Relaxed point defects in ZrSrW2N6 (C2/c)

Each is one defect in a periodic cell, named by the atoms that it adds and removes. Nearby atoms may have rearranged, and its site needn't be the most stable one. Unless it was free, the lattice is the bulk crystal's, which may come from another functional.

O in place of one N atom (N35OSr6W12Zr6, charge -1), loosely relaxed in r2SCAN:
60
Lattice="0 9.6398 0 -7.1409 4.8199 5.6316 8.8011 0 5.8746" pbc="T T T"
N 0.954 0.807 0.695
N 1.192 7.342 1.16
Sr -0.326 2.993 1.373
Zr -0.432 8.793 1.418
W 1.765 5.714 1.653
N -1.586 10.464 2.045
N -2.341 4.688 2.702
N 0.587 4.976 2.94
N 2.904 9.469 2.852
W -3.7 3.417 3.071
N -0.045 8.68 3.596
N 5.26 3.959 3.698
N 0.189 2.302 4.05
N -5.043 7.076 4.02
W 1.731 8.708 4.136
N -3.123 11.593 4.106
N 5.438 7.223 4.23
Zr -1.402 10.411 4.223
Sr -1.514 6.543 4.315
Sr 3.927 1.819 4.437
Zr 3.954 5.686 4.373
W -4.477 8.726 4.44
W 0.785 3.938 4.501
N 2.326 7.08 4.626
W 6.114 8.851 4.699
N 2.576 3.965 5.021
N -2.682 8.733 4.993
O -3.26 4.937 5.721
N 7.327 4.999 5.733
N -5.629 9.485 5.735
N 1.974 9.767 5.683
N -0.337 4.691 5.842
N 5.135 9.707 6.049
N -0.975 10.503 6.443
N 4.344 5.671 6.527
W -4.419 5.675 6.911
N -0.705 7.379 6.896
W 6.153 5.734 7.026
W 0.803 10.521 6.97
N 4.64 2.717 7.146
Zr -2.309 8.796 7.145
Sr -2.268 12.681 7.141
Zr 2.858 4.058 7.17
Sr 3.103 7.866 7.184
W -0.123 5.75 7.391
N -3.878 7.336 7.404
N 6.72 7.366 7.509
N 1.388 12.165 7.455
N -3.589 10.521 7.834
W 5.333 10.631 7.808
N 1.677 5.751 7.904
N 1.042 9.488 8.526
N -1.255 5.031 8.716
N 3.96 9.674 8.723
N 3.386 4.008 9.351
W -0.086 8.745 9.844
Zr 2.129 5.645 10.077
Sr 2.088 11.448 10.08
N 0.537 7.126 10.349
N 0.792 13.612 10.769

O in place of one N atom (N95OSr16W32Zr16, charge +1), relaxed in r2SCAN:
160
Lattice="12.4549 0 -5.5506 8.8011 -9.6398 5.8746 -8.8011 -9.6398 -5.8746" pbc="T T T"
N 4.56 -8.779 -10.658
Zr 3.176 -10.513 -9.984
N 1.88 -8.792 -9.306
N 6.539 -9.752 -8.615
N -1.069 -9.507 -8.546
N 3.6 -10.511 -7.821
N 8.925 -5.674 -7.758
N 8.923 -15.321 -7.748
N 3.897 -7.36 -7.378
N 9.202 -12.17 -7.285
W 5.383 -10.529 -7.289
Zr 7.602 -13.621 -7.061
Sr 2.271 -12.658 -7.131
Zr 2.28 -8.795 -7.136
Zr 7.599 -3.971 -7.053
W -0.829 -10.535 -6.984
Sr 7.639 -7.815 -7.03
N 0.68 -7.344 -6.919
W 4.493 -5.72 -6.906
N 5.991 -12.162 -6.842
W 9.804 -10.533 -6.823
N 6.279 -15.318 -6.365
N 0.958 -10.497 -6.447
N 6.283 -5.687 -6.374
N -5.021 -9.504 -5.858
N -1.993 -9.772 -5.693
N 5.636 -9.509 -5.736
N 3.333 -14.592 -5.611
N 10.948 -14.323 -5.649
N 3.337 -4.958 -5.613
N 10.952 -4.687 -5.645
N 8.648 -9.769 -5.531
N 2.688 -8.78 -4.975
N 8.003 -13.594 -4.896
N 8.005 -3.966 -4.893
N 13.319 -8.78 -4.815
W -6.143 -8.736 -4.592
N -2.359 -7.11 -4.592
W -0.837 -13.569 -4.517
N 2.976 -11.929 -4.511
N 8.3 -16.748 -4.424
W 9.79 -13.555 -4.36
N 13.605 -11.933 -4.353
Sr -3.937 -11.458 -4.359
W 4.475 -8.749 -4.436
N 8.29 -7.112 -4.434
W 9.791 -3.935 -4.353
Zr 1.366 -10.487 -4.283
Sr 1.375 -6.63 -4.281
N 13.605 -2.282 -4.341
Zr 6.69 -15.3 -4.205
Sr 6.688 -11.446 -4.204
Zr 6.682 -5.666 -4.201
Sr 6.686 -1.813 -4.198
Sr 11.945 -16.259 -4.105
W 3.575 -13.567 -4.051
N -0.24 -11.929 -4.056
Zr 11.999 -10.48 -4.122
W -1.747 -8.748 -4.13
O -5.499 -7.085 -4.087
Sr 12.003 -6.63 -4.118
W 3.579 -3.929 -4.051
W 8.89 -18.391 -3.967
N 5.085 -16.749 -3.97
W 8.893 -8.748 -3.964
N 5.075 -7.112 -3.982
W 14.202 -13.569 -3.885
N 10.389 -11.918 -3.896
W 14.205 -3.925 -3.885
N 10.388 -2.294 -3.886
N 0.039 -8.778 -3.595
N 5.365 -13.598 -3.513
N 5.365 -3.963 -3.509
N 10.68 -8.779 -3.428
N -0.591 -14.594 -2.952
N -0.588 -4.952 -2.955
N 4.72 -9.776 -2.876
N 10.038 -14.586 -2.799
N 2.415 -14.33 -2.758
N -2.906 -9.505 -2.836
N 10.035 -4.959 -2.792
N 2.422 -4.685 -2.756
N 15.351 -9.773 -2.712
N 7.733 -9.507 -2.672
N 13.047 -14.333 -2.593
N 13.048 -4.684 -2.592
N 1.776 -10.498 -2.12
N 7.094 -15.31 -2.035
N 12.41 -10.497 -1.958
N 7.089 -5.684 -2.04
W -1.745 -15.353 -1.658
N 2.06 -7.348 -1.655
W -1.743 -5.711 -1.658
N 2.073 -17.001 -1.617
N 7.374 -12.171 -1.57
W 3.562 -10.535 -1.58
N 7.376 -2.534 -1.572
W 3.562 -0.89 -1.582
W 8.885 -15.343 -1.501
N 12.694 -7.35 -1.49
W 8.877 -5.718 -1.498
Zr 5.773 -13.602 -1.362
Sr 0.456 -12.65 -1.426
N 18.011 -12.169 -1.408
W 14.196 -10.532 -1.417
Zr 0.46 -8.794 -1.426
Sr 0.462 -3.007 -1.423
Sr 5.798 -17.454 -1.348
Sr 11.095 -12.648 -1.269
Zr 11.09 -8.793 -1.266
Sr 5.768 -7.834 -1.346
Zr 5.776 -3.983 -1.346
N -1.137 -16.99 -1.185
W 2.665 -15.35 -1.195
Sr 16.399 -7.831 -1.183
N -1.155 -7.352 -1.201
W 2.663 -5.71 -1.192
N 4.159 -12.176 -1.118
W 7.978 -10.531 -1.109
N 4.16 -2.524 -1.122
N 14.796 -12.173 -0.961
N 9.477 -7.355 -1.036
W 13.292 -5.71 -1.03
W 18.61 -10.53 -0.947
N -0.864 -10.499 -0.738
N 4.45 -5.68 -0.655
N 4.445 -15.324 -0.626
N 9.766 -10.499 -0.573
N 3.807 -9.509 -0.018
N 1.516 -14.621 0.118
N 9.132 -14.321 0.065
N 1.506 -4.948 0.102
N 9.118 -4.692 0.065
N 6.822 -9.775 0.186
N 14.436 -9.509 0.151
N 17.449 -9.775 0.344
N 6.185 -13.597 0.822
N 6.177 -3.962 0.818
N 11.498 -8.776 0.902
W 2.651 -8.746 1.275
N 6.468 -7.109 1.286
W 7.982 -13.563 1.361
N 11.787 -11.926 1.366
W 13.283 -8.744 1.442
Zr 4.926 -15.23 1.498
Sr 4.849 -11.44 1.515
Zr 4.855 -5.667 1.51
Zr 10.184 -10.484 1.583
Sr 10.171 -6.627 1.585
W 7.067 -8.746 1.745
N 3.252 -7.108 1.737
N 8.578 -11.929 1.822
N 3.538 -13.613 2.2
N 3.537 -3.961 2.203
N 8.859 -8.779 2.288
N 13.522 -9.767 3.018
N 5.913 -9.505 3.042
N 10.582 -10.5 3.755
Zr 9.251 -8.795 4.431
N 7.946 -10.488 5.151

O in place of one N atom (N35OSr6W12Zr6, charge +1), loosely relaxed in HSE06:
60
Lattice="0 9.6398 0 -7.1409 4.8199 5.6316 8.8011 0 5.8746" pbc="T T T"
N 0.907 0.854 0.753
N 1.141 7.339 1.218
Sr -0.51 3.019 1.439
Zr -0.475 8.77 1.427
N -2.062 7.344 1.646
W 1.745 5.708 1.668
N -1.776 10.485 2.12
N -2.436 4.703 2.763
N 2.877 9.538 2.803
N 0.597 4.935 2.957
N -0.051 8.782 3.59
N 5.276 3.971 3.659
W -3.587 3.928 4.035
N -5.081 7.111 4.024
N 0.227 2.29 4.062
W 1.731 8.754 4.125
N 5.541 7.123 4.153
Sr -1.343 6.639 4.281
Zr -1.367 10.487 4.263
Sr 3.994 1.829 4.389
Zr 3.947 5.662 4.36
W -4.477 8.752 4.432
W 0.833 3.919 4.52
N -2.982 11.939 4.476
N 2.339 7.126 4.554
W 6.155 8.75 4.597
N -2.701 8.782 5.004
N 2.62 3.965 5.053
N -3.382 4.931 5.64
N -5.61 9.497 5.744
N 1.971 9.753 5.688
N -0.316 4.693 5.809
N 7.277 4.944 5.782
N 5.009 9.523 5.885
N -0.961 10.488 6.444
N 4.35 5.67 6.518
W -4.489 5.715 6.9
N -0.704 7.332 6.924
N 4.64 2.52 7
W 0.833 10.532 6.985
W 6.13 5.717 7.065
Zr -2.223 8.867 7.123
Sr -2.294 12.648 7.146
Zr 3.036 3.978 7.209
Sr 3.029 7.826 7.211
W -0.085 5.707 7.373
O -3.831 7.356 7.394
N 1.441 12.155 7.424
W 5.236 10.527 7.454
N -3.609 10.483 7.833
N 1.703 5.678 7.916
N 1.062 9.52 8.549
N -1.235 4.944 8.664
N 4.08 9.759 8.738
N 3.437 3.961 9.369
W -0.084 8.754 9.843
Zr 2.108 5.665 10.05
Sr 2.124 11.455 10.076
N 0.518 7.122 10.292
N 0.802 13.621 10.778

O in place of one N atom (N35OSr6W12Zr6, atomic moments summing to 0.9 μB), loosely relaxed in HSE06:
60
Lattice="0 9.6398 0 -7.1409 4.8199 5.6316 8.8011 0 5.8746" pbc="T T T"
N 0.881 0.864 0.757
N 1.139 7.336 1.216
Sr -0.505 3.014 1.437
Zr -0.472 8.779 1.429
N -2.062 7.356 1.642
W 1.747 5.707 1.67
N -1.785 10.491 2.117
N -2.437 4.708 2.753
N 2.863 9.537 2.803
N 0.597 4.93 2.959
N -0.051 8.779 3.599
N 5.282 3.969 3.666
W -3.584 3.918 4.032
N -5.085 7.109 4.021
N 0.232 2.286 4.063
N 5.548 7.117 4.149
W 1.736 8.748 4.123
Sr -1.355 6.635 4.274
Zr -1.362 10.49 4.269
Sr 3.981 1.822 4.382
Zr 3.95 5.66 4.363
W -4.471 8.746 4.431
W 0.835 3.918 4.521
N -2.977 11.925 4.488
N 2.351 7.112 4.555
W 6.156 8.745 4.596
N 2.626 3.96 5.046
N -2.693 8.777 5
N -3.388 4.934 5.62
N -5.601 9.494 5.746
N 1.969 9.753 5.694
N -0.315 4.693 5.809
N 7.286 4.945 5.78
N 5.01 9.525 5.883
N 4.345 5.676 6.53
N -0.964 10.495 6.456
W -4.494 5.723 6.892
N -0.698 7.338 6.926
N 4.63 2.527 7.002
W 0.836 10.536 6.985
W 6.134 5.722 7.063
Zr -2.233 8.867 7.121
Sr -2.315 12.655 7.137
Zr 3.036 3.984 7.215
Sr 3.021 7.825 7.208
W -0.085 5.71 7.374
O -3.815 7.373 7.393
N 1.441 12.163 7.428
W 5.231 10.529 7.453
N -3.607 10.488 7.835
N 1.699 5.68 7.919
N 1.064 9.522 8.552
N -1.235 4.943 8.662
N 4.08 9.753 8.734
N 3.435 3.958 9.369
W -0.078 8.752 9.845
Zr 2.115 5.657 10.07
Sr 2.135 11.456 10.077
N 0.518 7.115 10.296
N 0.806 13.611 10.765
